Relaxed structures from a DFT study of Co substituting for Sc at the Σ5 (210)[001] symmetric tilt grain boundary in L12 Al3Sc

They can include metastable forms and reference structures, such as a clean host or a free molecule. Learned potentials proposed many of the starting structures, and made any amorphous part.

A bicrystal and its third vector (Al126CoSc41), relaxed in r2SCAN:
168
Lattice="12.2598 0 0 0 9.1379 -0.0008 0 -0.0023 26.3313" pbc="T T T"
Al 2.045 1.537 0.212
Al 6.129 1.536 0.215
Al 10.212 1.537 0.212
Sc -0.001 8.485 0.866
Sc 4.089 8.479 0.86
Sc 8.168 8.479 0.86
Al 2.047 4.009 1.26
Al 6.129 4.008 1.261
Al 10.21 4.009 1.26
Al -0.001 2.275 1.92
Al 4.086 2.27 1.928
Al 8.171 2.27 1.928
Al 2.046 6.935 2.247
Al 10.211 6.935 2.247
Al 6.129 6.936 2.257
Al 2.046 0.466 2.858
Al 6.129 0.466 2.865
Al 10.211 0.466 2.858
Sc -0.001 5.036 2.955
Sc 4.094 5.034 2.96
Sc 8.163 5.034 2.96
Al -0.001 7.805 3.816
Al 4.085 7.804 3.825
Al 8.172 7.804 3.825
Al 2.047 3.209 3.874
Al 6.129 3.204 3.883
Al 10.211 3.209 3.874
Sc -0.001 1.397 4.728
Sc 4.079 1.39 4.756
Sc 8.178 1.39 4.756
Al 2.05 5.94 4.794
Al 6.129 5.931 4.813
Al 10.208 5.94 4.794
Al -0.001 4.123 5.676
Al 4.087 4.125 5.698
Al 8.17 4.125 5.697
Al 2.034 8.694 5.651
Al 6.129 8.7 5.652
Al 10.223 8.694 5.651
Al 2.035 2.293 6.591
Al 6.129 2.297 6.603
Al 10.222 2.293 6.591
Sc -0.001 6.867 6.56
Sc 4.089 6.869 6.595
Sc 8.169 6.869 6.595
Al -0.001 0.452 7.545
Al 4.073 0.464 7.513
Al 8.184 0.464 7.513
Al 2.04 5.049 7.516
Al 10.218 5.049 7.516
Al 6.129 5.045 7.572
Sc -0.001 3.228 8.389
Al 1.995 7.81 8.423
Al 6.129 7.795 8.392
Al 10.262 7.81 8.423
Sc 4.067 3.215 8.45
Sc 8.191 3.214 8.45
Al 2.002 1.37 9.297
Al 6.129 1.38 9.306
Al 10.256 1.37 9.297
Al -0.001 5.991 9.31
Al 4.043 5.948 9.371
Al 8.215 5.948 9.371
Al 6.129 4.086 10.324
Al 2.015 4.164 10.292
Al 10.243 4.164 10.292
Sc 4.077 8.675 10.259
Sc 8.181 8.675 10.259
Al 6.129 6.738 10.913
Al 1.881 6.866 10.952
Al 10.376 6.866 10.952
Al -0.001 2.353 11.135
Al 4.048 2.269 11.236
Al 8.21 2.269 11.236
Al 1.702 0.361 11.732
Al 10.556 0.361 11.732
Al 6.129 0.6 11.907
Sc -0.001 5.164 12.322
Sc 4.06 5.171 12.261
Sc 8.198 5.172 12.261
Co -0.001 7.795 12.408
Al 2.006 2.914 12.919
Al 10.252 2.914 12.919
Al 6.129 3.052 12.945
Al 6.129 7.629 13.35
Al 2.179 7.601 13.402
Al 10.079 7.601 13.401
Sc 4.063 0.715 13.99
Sc 8.194 0.715 13.99
Sc -0.001 0.681 14.088
Al 2.081 5.074 14.399
Al 10.177 5.074 14.4
Al 6.129 5.154 14.392
Al -0.001 6.869 14.901
Al 4.106 6.86 15.09
Al 8.152 6.86 15.09
Al 2.062 2.238 15.412
Al 6.129 2.2 15.399
Al 10.196 2.238 15.412
Al 2.067 8.69 16.009
Al 6.129 8.681 15.995
Al 10.19 8.69 16.009
Sc -0.001 4.126 16.086
Sc 4.111 4.112 16.129
Sc 8.147 4.112 16.128
Al 4.089 1.341 16.971
Al 8.169 1.341 16.971
Al -0.001 1.366 16.986
Al 6.129 5.939 17.035
Al 2.05 5.951 16.993
Al 10.207 5.951 16.993
Sc -0.001 7.757 17.84
Sc 4.091 7.751 17.894
Sc 8.167 7.752 17.894
Al 2.042 3.228 17.956
Al 6.129 3.212 17.961
Al 10.216 3.229 17.956
Al 2.037 0.456 18.785
Al 6.129 0.454 18.792
Al 10.22 0.456 18.785
Al -0.001 5.038 18.824
Al 4.08 5.028 18.848
Al 8.177 5.028 18.848
Sc -0.001 2.295 19.742
Sc 4.085 2.284 19.74
Sc 8.173 2.284 19.74
Al 2.037 6.854 19.729
Al 6.129 6.856 19.747
Al 10.22 6.854 19.729
Al -0.001 8.681 20.622
Al 4.084 8.681 20.636
Al 8.173 8.681 20.636
Al 2.042 4.116 20.691
Al 6.129 4.114 20.697
Al 10.215 4.116 20.691
Al 2.04 1.353 21.524
Al 6.129 1.352 21.526
Al 10.217 1.353 21.524
Sc -0.001 5.953 21.589
Sc 4.083 5.953 21.596
Sc 8.174 5.953 21.596
Al 2.04 7.766 22.449
Al 10.217 7.766 22.449
Al -0.001 3.222 22.506
Al 4.084 3.221 22.509
Al 8.174 3.221 22.509
Al 6.129 7.768 22.455
Sc -0.001 0.451 23.362
Sc 4.083 0.453 23.366
Sc 8.175 0.453 23.366
Al 2.041 5.024 23.474
Al 6.129 5.027 23.477
Al 10.217 5.024 23.474
Al 2.041 2.349 24.08
Al 6.129 2.35 24.08
Al 10.217 2.349 24.08
Al -0.001 6.833 24.407
Al 4.085 6.835 24.408
Al 8.172 6.835 24.408
Al 2.04 8.576 25.068
Al 6.129 8.577 25.068
Al 10.218 8.576 25.068
Sc -0.001 3.896 25.467
Sc 4.087 3.904 25.463
Sc 8.17 3.904 25.463
Al 2.042 6.101 26.119
Al 6.129 6.103 26.129
Al 10.216 6.101 26.119
